Relaxed structures from a DFT study of these cases:
- the reaction Hf* + 4 F* + 4 Hhfac(g) → Hf vacancy + Hf(hfac)4(g) + 4 HF(g) at a top Hf atom (originally bonded to 5 F and 1 O) on amorphous HfO2 with 6.7 F per nm²
- a top Hf atom (originally bonded to 5 F and 1 O) carrying 4 hfac (the surface has 4 F fewer) on amorphous HfO2 with 6.7 F per nm²
- a top Hf atom (originally bonded to 5 F and 1 O) carrying 3 hfac (the surface has 3 F fewer) on amorphous HfO2 with 6.7 F per nm²
- the reaction Hf* + 4 F* → Hf vacancy + HfF4(g) at a top Hf atom (originally bonded to 5 F and 1 O) on amorphous HfO2 with 6.7 F per nm²
- the reaction Hf(hfac)4* → Hf vacancy + Hf(hfac)4(g) at a top Hf atom (originally bonded to 5 F and 1 O) on amorphous HfO2 with 6.7 F per nm²
- the reaction Hf(hfac)3* + F* + Hhfac(g) → Hf(hfac)4* + HF(g) at a top Hf atom (originally bonded to 5 F and 1 O) on amorphous HfO2 with 6.7 F per nm²

They can include metastable forms and reference structures, such as a clean host or a free molecule. Learned potentials proposed many of the starting structures, and made any amorphous part.

A slab (C20F28H10Hf28O63), relaxed in r2SCAN+rVV10 with the first 49 atoms held:
149
Lattice="11.0452 0 0 -0.3012 10.8186 0 0 0 32.5" pbc="T T F"
H 3.936 6.808 6
O 4.147 7.473 6.655
H 0.503 1.544 7.021
H 2.618 3.776 7.005
O 1.034 0.885 7.479
O 1.971 3.436 7.627
H 6.892 8.544 7.691
O 1.544 9.102 7.869
O 9.528 8.735 8.066
Hf 3.057 7.979 8.209
H 4.377 10.627 8.22
O 2.018 6.307 8.3
O 4.565 9.685 8.312
O 6.901 8.257 8.61
Hf -0.088 9.996 8.559
O 10.165 4.413 8.75
Hf 2.333 1.742 8.914
O 4.261 1.958 8.916
Hf 1.026 4.792 8.981
H 6.879 6.044 8.958
O 9.872 0.572 9.287
O 6.962 5.309 9.578
O 7.571 2.533 9.751
Hf 8.725 8.243 9.782
O 1.72 0.124 9.932
Hf 5.617 9.168 10.042
O 1.548 3.061 10.13
Hf 8.717 4.309 10.109
O 3.958 7.954 10.117
Hf 5.618 2.347 10.356
O 9.403 6.454 10.389
O 10.53 9.066 10.431
O 5.564 0.263 10.567
Hf 8.797 1.012 10.78
O 7.66 9.826 10.836
O 0.983 5.385 10.872
O 5.046 4.194 10.951
O 6.887 7.56 10.973
O 9.74 2.813 11.216
Hf 6.206 5.764 11.69
O 1.466 8.172 11.661
Hf 0.733 10.249 11.7
Hf -0.152 6.857 11.828
Hf 0.517 3.438 11.92
O 7.726 4.499 11.956
O 4.279 2.079 12.061
O 6.846 1.814 12.203
Hf 3.387 7.977 12.179
O 5.192 9.052 12.168
O 9.968 0.194 12.236
O 0.996 1.511 12.36
O 4.169 6.139 12.372
O 2.779 10.182 12.543
Hf 5.191 0.317 12.63
O 10.318 5.05 12.645
Hf 4.053 3.944 12.786
O 9.376 8.129 12.772
Hf 7.364 8.665 12.77
O 2.077 4.056 13.184
O 6.809 6.827 13.445
O 6.713 10.452 13.536
Hf 7.417 3.212 13.604
O 5.792 4.385 13.595
O 0.411 9.916 13.698
O 0.377 6.928 13.942
Hf 10.712 1.057 13.963
O -0.062 3.141 14.248
O 8.799 1.774 14.275
O 2.902 8.128 14.273
O 4.394 0.241 14.473
Hf 10.394 5.167 14.618
O 3.852 2.965 14.698
O 8.356 4.756 14.747
Hf 10.099 8.616 14.72
Hf 2.244 10.12 14.689
O 7.881 8.62 14.92
O 1.529 1.169 15.035
O 6.487 1.999 15.1
Hf 1.885 3.177 15.07
Hf 7.811 0.241 15.187
Hf 7.54 6.564 15.326
O 9.514 10.527 15.281
O 1.183 5.045 15.644
O 9.56 6.822 15.607
Hf 1.803 7.067 15.664
O 0.875 8.806 15.876
Hf 4.726 1.579 15.962
F 5.724 6.534 16.238
F 5.889 10.726 16.396
F 3.062 10.811 16.597
O 3.379 6.977 16.812
O 2.948 2.897 16.967
F 10.06 4.451 17.137
F 8.257 3.247 17.288
F 8.135 10.094 17.439
F 0.453 2.266 17.511
O 7.661 5.941 17.467
F 5.339 1.906 17.807
O 0.988 6.737 17.795
O 6.008 8.541 17.947
C 9.031 4.091 17.971
F 9.556 7.846 18.145
C 2.63 2.795 18.217
Hf 4.69 6.814 18.151
O 5.083 4.613 18.321
C 8.242 5.332 18.396
F 1.587 0.706 18.494
C 1.356 2.014 18.496
F -0.041 9.361 18.636
C 6.105 9.588 18.642
C 7.444 10.336 18.593
F 7.628 0.834 18.696
C 0.641 7.11 18.92
F 9.571 3.443 18.994
C 10.552 8.159 18.989
C 4.696 3.752 19.135
O 3.641 8.377 19.18
C 3.412 3.154 19.263
O 3.352 5.952 19.582
F 8.216 9.913 19.593
C 5.193 10.101 19.556
F 0.804 2.337 19.667
C 8.238 5.672 19.742
F 6.91 3.146 19.783
O 6.181 6.857 19.841
C 4 9.434 19.761
H 5.713 0.195 20.083
H 3.124 2.811 20.245
C 1.156 6.699 20.171
F 10.034 8.252 20.225
C 5.688 3.361 20.262
C 7.278 6.503 20.327
H 8.959 5.202 20.394
C 2.407 6.174 20.398
F 1.766 9.686 20.546
F 5.308 2.261 20.919
C 3.039 9.917 20.857
H 0.567 6.933 21.043
F 3.475 0.404 21.116
F 5.75 4.355 21.161
C 7.524 6.992 21.77
F 7.435 8.329 21.803
C 2.776 5.83 21.852
F 2.935 4.494 21.979
F 3.315 9.242 21.988
F 3.932 6.406 22.184
F 8.736 6.645 22.227
F 6.613 6.499 22.611
F 1.85 6.205 22.739

A slab (C20F28H10Hf28O63), relaxed in r2SCAN+rVV10 with the first 49 atoms held:
149
Lattice="11.0452 0 0 -0.3012 10.8186 0 0 0 32.5" pbc="T T F"
H 3.936 6.808 6
O 4.147 7.473 6.655
H 0.503 1.544 7.021
H 2.618 3.776 7.005
O 1.034 0.885 7.479
O 1.971 3.436 7.627
H 6.892 8.544 7.691
O 1.544 9.102 7.869
O 9.528 8.735 8.066
Hf 3.057 7.979 8.209
H 4.377 10.627 8.22
O 2.018 6.307 8.3
O 4.565 9.685 8.312
O 6.901 8.257 8.61
Hf -0.088 9.996 8.559
O 10.165 4.413 8.75
Hf 2.333 1.742 8.914
O 4.261 1.958 8.916
Hf 1.026 4.792 8.981
H 6.879 6.044 8.958
O 9.872 0.572 9.287
O 6.962 5.309 9.578
O 7.571 2.533 9.751
Hf 8.725 8.243 9.782
O 1.72 0.124 9.932
Hf 5.617 9.168 10.042
O 1.548 3.061 10.13
Hf 8.717 4.309 10.109
O 3.958 7.954 10.117
Hf 5.618 2.347 10.356
O 9.403 6.454 10.389
O 10.53 9.066 10.431
O 5.564 0.263 10.567
Hf 8.797 1.012 10.78
O 7.66 9.826 10.836
O 0.983 5.385 10.872
O 5.046 4.194 10.951
O 6.887 7.56 10.973
O 9.74 2.813 11.216
Hf 6.206 5.764 11.69
O 1.466 8.172 11.661
Hf 0.733 10.249 11.7
Hf -0.152 6.857 11.828
Hf 0.517 3.438 11.92
O 7.726 4.499 11.956
O 4.279 2.079 12.061
O 6.846 1.814 12.203
Hf 3.387 7.977 12.179
O 5.192 9.052 12.168
O 9.967 0.194 12.237
O 0.996 1.511 12.359
O 4.169 6.139 12.372
O 2.778 10.182 12.543
Hf 5.193 0.318 12.63
O 10.317 5.05 12.644
Hf 4.053 3.944 12.786
O 9.376 8.129 12.773
Hf 7.365 8.666 12.769
O 2.077 4.056 13.183
O 6.81 6.827 13.445
O 6.714 10.452 13.537
Hf 7.418 3.212 13.604
O 5.792 4.385 13.595
O 0.411 9.916 13.698
O 0.377 6.928 13.941
Hf 10.712 1.057 13.964
O -0.062 3.141 14.247
O 8.799 1.775 14.276
O 2.903 8.128 14.274
O 4.395 0.242 14.472
Hf 10.393 5.166 14.618
O 3.852 2.967 14.699
O 8.356 4.755 14.748
Hf 10.099 8.617 14.721
Hf 2.244 10.12 14.688
O 7.882 8.62 14.921
O 1.529 1.169 15.035
O 6.487 1.999 15.101
Hf 1.885 3.178 15.071
Hf 7.812 0.241 15.188
Hf 7.541 6.565 15.326
O 9.514 10.528 15.283
O 1.18 5.044 15.644
O 9.561 6.822 15.607
Hf 1.802 7.066 15.661
O 0.875 8.805 15.877
Hf 4.726 1.579 15.962
F 5.728 6.545 16.24
F 5.889 10.727 16.397
F 3.062 10.809 16.596
O 3.377 6.957 16.808
O 2.945 2.896 16.968
F 10.061 4.446 17.139
F 8.26 3.242 17.29
F 8.134 10.096 17.443
F 0.449 2.254 17.515
O 7.663 5.935 17.465
F 5.335 1.907 17.808
O 0.986 6.737 17.797
O 6.006 8.543 17.948
C 9.032 4.086 17.972
F 9.552 7.844 18.149
C 2.626 2.793 18.218
Hf 4.686 6.816 18.152
O 5.078 4.615 18.322
C 8.242 5.328 18.396
F 1.593 0.699 18.493
C 1.356 2.006 18.498
F -0.045 9.36 18.634
C 6.102 9.59 18.644
C 7.441 10.337 18.597
F 7.625 0.835 18.7
C 0.638 7.11 18.922
F 9.572 3.439 18.997
C 10.549 8.159 18.991
C 4.691 3.754 19.136
O 3.632 8.384 19.168
C 3.406 3.156 19.263
O 3.353 5.96 19.588
F 8.212 9.913 19.597
C 5.187 10.102 19.556
F 0.804 2.324 19.67
C 8.237 5.67 19.742
F 6.904 3.146 19.784
O 6.181 6.855 19.836
C 3.992 9.439 19.753
H 5.708 0.194 20.086
H 3.118 2.815 20.246
C 1.153 6.698 20.173
F 10.033 8.255 20.227
C 5.682 3.363 20.263
C 7.277 6.501 20.324
H 8.959 5.202 20.395
C 2.405 6.177 20.402
F 1.758 9.679 20.544
C 3.03 9.922 20.848
F 5.301 2.265 20.922
H 0.56 6.925 21.045
F 3.458 0.412 21.097
F 5.746 4.358 21.161
C 7.521 6.991 21.766
F 7.432 8.328 21.799
C 2.773 5.834 21.856
F 2.939 4.499 21.983
F 3.316 9.257 21.983
F 3.925 6.416 22.192
F 8.733 6.645 22.226
F 6.609 6.499 22.607
F 1.843 6.204 22.742

A slab (C20F28H10Hf28O63), relaxed in r2SCAN+rVV10 with the first 49 atoms held:
149
Lattice="11.0452 0 0 -0.3012 10.8186 0 0 0 32.5" pbc="T T F"
H 3.936 6.808 6
O 4.147 7.473 6.655
H 0.503 1.544 7.021
H 2.618 3.776 7.005
O 1.034 0.885 7.479
O 1.971 3.436 7.627
H 6.892 8.544 7.691
O 1.544 9.102 7.869
O 9.528 8.735 8.066
Hf 3.057 7.979 8.209
H 4.377 10.627 8.22
O 2.018 6.307 8.3
O 4.565 9.685 8.312
O 6.901 8.257 8.61
Hf -0.088 9.996 8.559
O 10.165 4.413 8.75
Hf 2.333 1.742 8.914
O 4.261 1.958 8.916
Hf 1.026 4.792 8.981
H 6.879 6.044 8.958
O 9.872 0.572 9.287
O 6.962 5.309 9.578
O 7.571 2.533 9.751
Hf 8.725 8.243 9.782
O 1.72 0.124 9.932
Hf 5.617 9.168 10.042
O 1.548 3.061 10.13
Hf 8.717 4.309 10.109
O 3.958 7.954 10.117
Hf 5.618 2.347 10.356
O 9.403 6.454 10.389
O 10.53 9.066 10.431
O 5.564 0.263 10.567
Hf 8.797 1.012 10.78
O 7.66 9.826 10.836
O 0.983 5.385 10.872
O 5.046 4.194 10.951
O 6.887 7.56 10.973
O 9.74 2.813 11.216
Hf 6.206 5.764 11.69
O 1.466 8.172 11.661
Hf 0.733 10.249 11.7
Hf -0.152 6.857 11.828
Hf 0.517 3.438 11.92
O 7.726 4.499 11.956
O 4.279 2.079 12.061
O 6.846 1.814 12.203
Hf 3.387 7.977 12.179
O 5.192 9.052 12.168
O 9.961 0.19 12.239
O 0.996 1.508 12.355
O 4.174 6.14 12.373
O 2.782 10.174 12.543
Hf 5.179 0.313 12.633
O 10.311 5.056 12.639
Hf 4.051 3.944 12.791
O 9.39 8.13 12.774
Hf 7.379 8.687 12.753
O 2.076 4.067 13.186
O 6.836 6.837 13.42
O 6.71 10.46 13.526
Hf 7.409 3.205 13.608
O 5.789 4.393 13.604
O 0.414 9.914 13.697
Hf 10.71 1.058 13.963
O 0.379 6.918 13.96
O -0.074 3.141 14.219
O 8.794 1.772 14.286
O 2.918 8.116 14.293
O 4.396 0.22 14.485
Hf 10.364 5.165 14.613
O 3.842 2.957 14.697
Hf 10.116 8.619 14.726
Hf 2.238 10.098 14.701
O 8.329 4.761 14.755
O 7.892 8.651 14.897
O 1.519 1.17 15.038
O 6.477 1.987 15.101
Hf 1.869 3.176 15.066
Hf 7.815 0.223 15.185
Hf 7.517 6.598 15.287
O 9.527 10.528 15.287
O 9.525 6.831 15.609
O 1.112 5.018 15.659
Hf 1.812 7.015 15.669
O 0.909 8.798 15.87
Hf 4.719 1.569 15.961
F 5.676 6.965 16.029
F 5.912 10.704 16.409
F 3.046 10.805 16.607
O 3.399 6.538 16.722
O 2.942 2.904 16.955
F 8.096 3.284 17.203
F 9.826 4.608 17.194
F 0.379 2.561 17.352
O 7.2 5.869 17.493
F 8.214 10.157 17.483
O 0.97 6.81 17.728
F 5.284 1.855 17.822
C 8.786 4.145 17.948
Hf 4.783 6.733 18.001
O 6.193 8.481 17.97
F 1.28 0.804 18.235
C 2.555 2.798 18.181
F 9.419 7.634 18.182
C 1.204 2.121 18.355
O 5.041 4.532 18.408
C 7.895 5.303 18.406
F 10.749 9.291 18.509
C 6.194 9.547 18.631
C 7.491 10.364 18.624
F 7.603 0.854 18.721
O 3.665 8.366 18.793
C 0.607 7.13 18.87
F 9.323 3.479 18.966
C 10.43 8.075 18.952
C 4.593 3.692 19.21
C 3.297 3.11 19.272
F 0.63 2.41 19.52
C 3.983 9.374 19.49
C 5.19 10.033 19.464
O 3.374 6.013 19.564
F 8.258 9.983 19.644
C 7.942 5.622 19.744
F 6.758 3.02 19.939
H 5.639 0.121 20.026
O 5.947 6.886 19.951
F 1.689 9.736 20.013
C 1.152 6.746 20.105
H 2.953 2.768 20.236
F 9.962 8.186 20.205
C 2.413 6.223 20.345
C 5.533 3.296 20.382
H 8.697 5.149 20.352
C 7.046 6.495 20.381
C 2.921 9.82 20.501
F 3.414 0.255 20.926
H 0.563 6.97 20.979
F 5.092 2.228 21.053
F 5.62 4.309 21.259
F 2.998 9.011 21.577
C 2.726 5.854 21.813
C 7.4 6.996 21.798
F 7.358 8.335 21.813
F 2.825 4.509 21.926
F 3.89 6.375 22.194
F 8.625 6.612 22.183
F 1.788 6.252 22.679
F 6.526 6.542 22.697

A slab (C20F28H10Hf28O63), relaxed in r2SCAN+rVV10 with the first 49 atoms held:
149
Lattice="11.0452 0 0 -0.3012 10.8186 0 0 0 32.5" pbc="T T F"
H 3.936 6.808 6
O 4.147 7.473 6.655
H 0.503 1.544 7.021
H 2.618 3.776 7.005
O 1.034 0.885 7.479
O 1.971 3.436 7.627
H 6.892 8.544 7.691
O 1.544 9.102 7.869
O 9.528 8.735 8.066
Hf 3.057 7.979 8.209
H 4.377 10.627 8.22
O 2.018 6.307 8.3
O 4.565 9.685 8.312
O 6.901 8.257 8.61
Hf -0.088 9.996 8.559
O 10.165 4.413 8.75
Hf 2.333 1.742 8.914
O 4.261 1.958 8.916
Hf 1.026 4.792 8.981
H 6.879 6.044 8.958
O 9.872 0.572 9.287
O 6.962 5.309 9.578
O 7.571 2.533 9.751
Hf 8.725 8.243 9.782
O 1.72 0.124 9.932
Hf 5.617 9.168 10.042
O 1.548 3.061 10.13
Hf 8.717 4.309 10.109
O 3.958 7.954 10.117
Hf 5.618 2.347 10.356
O 9.403 6.454 10.389
O 10.53 9.066 10.431
O 5.564 0.263 10.567
Hf 8.797 1.012 10.78
O 7.66 9.826 10.836
O 0.983 5.385 10.872
O 5.046 4.194 10.951
O 6.887 7.56 10.973
O 9.74 2.813 11.216
Hf 6.206 5.764 11.69
O 1.466 8.172 11.661
Hf 0.733 10.249 11.7
Hf -0.152 6.857 11.828
Hf 0.517 3.438 11.92
O 7.726 4.499 11.956
O 4.279 2.079 12.061
O 6.846 1.814 12.203
Hf 3.387 7.977 12.179
O 5.192 9.052 12.168
O 9.952 0.186 12.241
O 0.991 1.504 12.346
O 4.176 6.134 12.37
O 2.776 10.173 12.539
Hf 5.19 0.311 12.638
O 10.299 5.059 12.627
Hf 4.052 3.94 12.801
O 9.398 8.123 12.784
Hf 7.385 8.703 12.75
O 2.079 4.075 13.197
O 6.82 6.851 13.433
O 6.717 10.465 13.525
Hf 7.408 3.196 13.611
O 5.784 4.387 13.615
O 0.41 9.913 13.692
Hf 10.705 1.055 13.959
O 0.391 6.898 13.966
O 10.956 3.138 14.182
O 8.794 1.767 14.301
O 2.942 8.102 14.273
O 4.405 0.183 14.483
Hf 10.318 5.155 14.601
Hf 10.128 8.625 14.735
Hf 2.238 10.089 14.697
O 3.823 2.956 14.76
O 8.289 4.772 14.754
O 7.901 8.674 14.886
O 1.51 1.176 15.026
O 6.465 1.963 15.064
Hf 1.84 3.182 15.073
Hf 7.828 0.21 15.206
Hf 7.488 6.633 15.285
O 9.541 10.52 15.297
O 9.494 6.835 15.588
Hf 1.826 6.96 15.601
O 1.017 4.993 15.673
O 0.962 8.782 15.83
Hf 4.735 1.545 15.95
F 5.758 7.264 16.143
F 5.928 10.705 16.422
O 3.451 6.161 16.454
F 3.324 0.032 16.601
O 2.727 2.98 17.049
F 8.012 3.095 17.055
F 9.597 4.579 17.185
F 0.146 2.497 17.268
O 6.852 5.581 17.432
F 8.65 0.46 17.552
O 1.032 6.859 17.645
F 5.201 1.921 17.804
Hf 4.722 6.455 17.837
C 8.579 3.979 17.868
F 10.244 8.938 17.88
F 1.08 0.714 18.051
O 4.332 8.427 18.09
O 7.209 8.845 18.064
C 2.275 2.77 18.216
F 9.254 7.044 18.205
C 0.943 2.01 18.269
C 7.572 5.017 18.352
O 4.73 4.442 18.684
C 0.501 7.141 18.734
C 10.192 7.871 18.682
C 6.824 9.822 18.688
C 8.133 0.175 18.813
F 9.146 3.334 18.881
F 2.066 9.419 18.883
C 4.433 9.384 18.937
F 7.598 1.296 19.262
C 5.554 10.069 19.288
F 0.31 2.178 19.428
C 2.906 3.066 19.401
O 3.242 6.384 19.412
C 4.159 3.686 19.501
C 3.12 9.791 19.604
F 8.881 10.701 19.571
C 7.615 5.316 19.685
O 5.923 6.957 19.713
F 3.339 0.293 19.823
H 5.74 0.118 19.918
F 9.785 8.275 19.891
C 0.993 6.862 20.008
C 6.9 6.403 20.228
C 2.316 6.532 20.246
H 2.482 2.658 20.305
H 8.339 4.811 20.304
F 6.078 2.755 20.506
C 4.946 3.399 20.805
F 3.017 9.197 20.818
H 0.366 7.069 20.859
F 5.284 4.537 21.426
F 7.398 8.335 21.488
C 7.384 7.003 21.569
F 4.263 2.646 21.67
C 2.706 6.338 21.725
F 8.621 6.586 21.882
F 2.677 5.014 22.008
F 3.929 6.79 21.976
F 6.572 6.652 22.569
F 1.858 6.938 22.568
